Relaxed structures: Pnma CaTiO3(001) on P21/c LaTaO4(100)

1 cell of CaTiO3(001) on 1 of LaTaO4(100), with [100] along [010]; the film is strained by +2.4% and +2.1% in the plane and −1.6% along its normal. The learned potential PET-MAD placed the film on the substrate, for up to three pairs of terminations. DFT then relaxed up to 6 Å on each side of the interface, with the rest of the substrate held and the rest of the film rigid, and the same atoms of each slab alone.

The interface (14 Ca, 12 La, 90 O, 12 Ta and 14 Ti atoms), relaxed in r2SCAN+rVV10:
142
Lattice="5.5612 0 0 0 7.7989 0 0 0 53.76" pbc="T T F"
O 0.044 1.826 6.916
O 2.738 5.723 6.917
O 2.841 1.549 7.233
O 5.502 5.449 7.232
La 4.105 3.585 7.529
La 4.237 7.484 7.536
Ta 1.314 1.712 8.344
Ta 1.468 5.61 8.345
O 1.811 3.674 8.438
O 0.972 7.573 8.434
O 5.115 2.254 9.365
O 3.227 6.155 9.367
O 2.341 1.475 10.076
O 0.441 5.376 10.077
O 4.637 0.027 10.967
Ta 4.073 1.917 10.985
O 3.706 3.927 10.968
Ta 4.27 5.817 10.986
O 5.506 2.197 12.247
O 2.836 6.096 12.247
La 1.271 0.104 12.296
La 1.509 4.004 12.296
O 2.873 1.884 12.588
O 5.469 5.783 12.588
O 0.092 0.253 14.339
O 2.689 4.153 14.339
La 4.052 2.033 14.632
La 4.29 5.932 14.632
O 0.056 3.839 14.681
O 2.725 7.739 14.681
Ta 1.301 0.177 15.944
O 1.86 2.111 15.95
Ta 1.479 4.077 15.944
O 0.921 6.011 15.95
O 5.09 0.714 16.794
O 3.252 4.613 16.794
O 0.471 3.814 17.6
O 2.31 7.713 17.6
Ta 4.082 0.451 18.45
O 3.702 2.416 18.445
Ta 4.26 4.35 18.45
O 4.64 6.316 18.445
O 5.506 0.688 19.713
O 2.836 4.587 19.713
La 1.509 2.494 19.762
La 1.271 6.394 19.762
O 2.873 0.375 20.055
O 5.469 4.274 20.055
O 2.689 2.643 21.806
O 0.092 6.543 21.806
La 4.052 0.524 22.099
O 0.056 2.33 22.148
La 4.29 4.423 22.099
O 2.725 6.23 22.148
O 1.851 0.603 23.449
Ta 1.485 2.581 23.408
O 0.932 4.497 23.441
Ta 1.296 6.479 23.415
O 3.237 3.013 24.294
O 5.176 6.915 24.385
O 2.362 6.19 25.014
O 0.458 2.33 25.055
O 3.81 0.774 25.958
Ta 4.21 2.709 26.021
O 4.539 4.681 25.966
Ta 4.086 6.604 26.083
La 1.433 0.788 26.827
La 1.301 4.717 26.819
O 2.668 2.858 27.087
O 5.525 6.756 27.347
O 5.409 2.635 27.548
O 2.81 6.533 27.471
O 1.355 0.759 29.199
O 1.273 4.768 29.208
Ca 0.036 2.757 29.809
Ca 5.521 6.689 29.93
O 3.056 2.772 30.1
Ti 2.756 0.864 30.33
Ti 2.72 4.714 30.297
O 3.047 6.66 30.452
O 4.699 0.941 31.054
O 4.674 4.579 31.064
O 1.847 4.523 31.84
O 1.86 1.028 31.861
O 0.236 6.658 32.395
Ti 0.022 0.858 32.733
Ca 3.121 2.805 32.748
Ti 0.015 4.809 32.69
Ca 2.563 6.676 32.868
O 5.502 2.744 33.061
O 4.019 0.531 33.805
O 4.021 5.005 33.8
O 1.217 0.527 34.333
O 1.229 5.009 34.332
O 2.723 2.775 35.005
Ca 5.346 6.674 35.32
Ti 2.827 0.826 35.38
Ca 0.308 2.775 35.441
Ti 2.826 4.725 35.381
O 2.931 6.674 35.756
O 4.451 1.119 36.469
O 4.451 4.431 36.467
O 1.67 1.12 36.933
O 1.67 4.429 36.932
O 0.152 6.674 37.645
Ti 0.046 0.825 38.02
Ca 3.088 2.775 37.96
Ti 0.046 4.725 38.02
Ca 2.566 6.674 38.08
O 5.503 2.775 38.395
O 3.983 0.53 39.108
O 3.984 5.02 39.108
O 1.203 0.53 39.572
O 1.204 5.02 39.571
O 2.723 2.775 40.284
Ca 5.346 6.674 40.599
Ti 2.827 0.826 40.659
Ca 0.308 2.775 40.72
Ti 2.826 4.725 40.66
O 2.931 6.674 41.035
O 4.451 1.119 41.748
O 4.451 4.431 41.746
O 1.669 1.129 42.217
O 1.668 4.421 42.215
O 0.189 6.672 42.95
Ca 3.117 2.777 43.219
Ti 0.121 0.841 43.327
Ti 0.121 4.731 43.323
Ca 2.582 6.678 43.334
O 5.462 2.773 43.655
O 3.883 0.588 44.278
O 3.883 4.961 44.276
O 1.099 0.647 44.899
O 1.097 4.906 44.898
Ti 3.112 0.788 45.898
Ca 0.257 2.78 45.933
O 2.661 2.777 45.852
Ti 3.111 4.765 45.897
Ca 0.186 6.678 46.127
O 2.645 6.676 46.245
O 4.586 0.888 46.834
O 4.587 4.665 46.833

The strained slab of Pnma CaTiO3(001) alone (14 Ca, 42 O and 14 Ti atoms), relaxed in r2SCAN+rVV10:
70
Lattice="5.5612 0 0 0 7.7989 0 0 0 30.72" pbc="T T F"
O 1.099 0.772 6.548
O 1.098 4.786 6.546
O 3.031 2.777 7.166
Ca 5.498 2.779 7.276
Ti 2.568 0.868 7.494
Ti 2.566 4.69 7.492
Ca 5.419 6.683 7.456
O 2.999 6.677 7.552
O 4.574 0.989 8.472
O 4.571 4.562 8.471
O 1.784 1.064 9.109
O 1.782 4.489 9.106
O 0.213 6.67 9.732
Ca 3.083 2.785 10.045
Ti 5.54 0.844 10.069
Ti 5.54 4.76 10.059
Ca 2.548 6.682 10.152
O 5.476 2.769 10.418
O 3.989 5.03 11.148
O 3.99 0.522 11.15
O 1.207 0.536 11.651
O 1.208 5.014 11.651
O 2.702 2.778 12.339
Ti 2.807 0.829 12.714
Ti 2.806 4.728 12.714
Ca 5.326 6.677 12.654
Ca 0.288 2.778 12.775
O 2.91 6.677 13.089
O 4.431 1.122 13.803
O 4.431 4.434 13.801
O 1.65 1.123 14.266
O 1.649 4.432 14.265
O 0.132 6.677 14.979
Ca 3.068 2.778 15.293
Ti 0.026 0.828 15.354
Ti 0.026 4.728 15.354
Ca 2.545 6.677 15.414
O 5.483 2.778 15.729
O 3.963 0.533 16.442
O 3.964 5.023 16.441
O 1.183 0.533 16.906
O 1.184 5.023 16.905
O 2.702 2.778 17.618
Ca 5.326 6.677 17.933
Ti 2.807 0.829 17.993
Ti 2.806 4.728 17.994
Ca 0.288 2.778 18.054
O 2.91 6.677 18.368
O 4.431 1.122 19.082
O 4.431 4.434 19.08
O 1.648 4.424 19.549
O 1.649 1.132 19.55
O 0.169 6.675 20.283
Ca 3.097 2.78 20.553
Ti 0.101 0.844 20.66
Ti 0.101 4.734 20.656
Ca 2.562 6.681 20.668
O 5.442 2.776 20.988
O 3.863 0.591 21.612
O 3.863 4.964 21.61
O 1.079 0.65 22.233
O 1.077 4.909 22.232
Ti 3.092 0.791 23.232
O 2.641 2.78 23.186
Ti 3.091 4.768 23.231
Ca 0.237 2.783 23.267
Ca 0.166 6.681 23.461
O 2.625 6.679 23.578
O 4.566 0.891 24.168
O 4.567 4.668 24.166
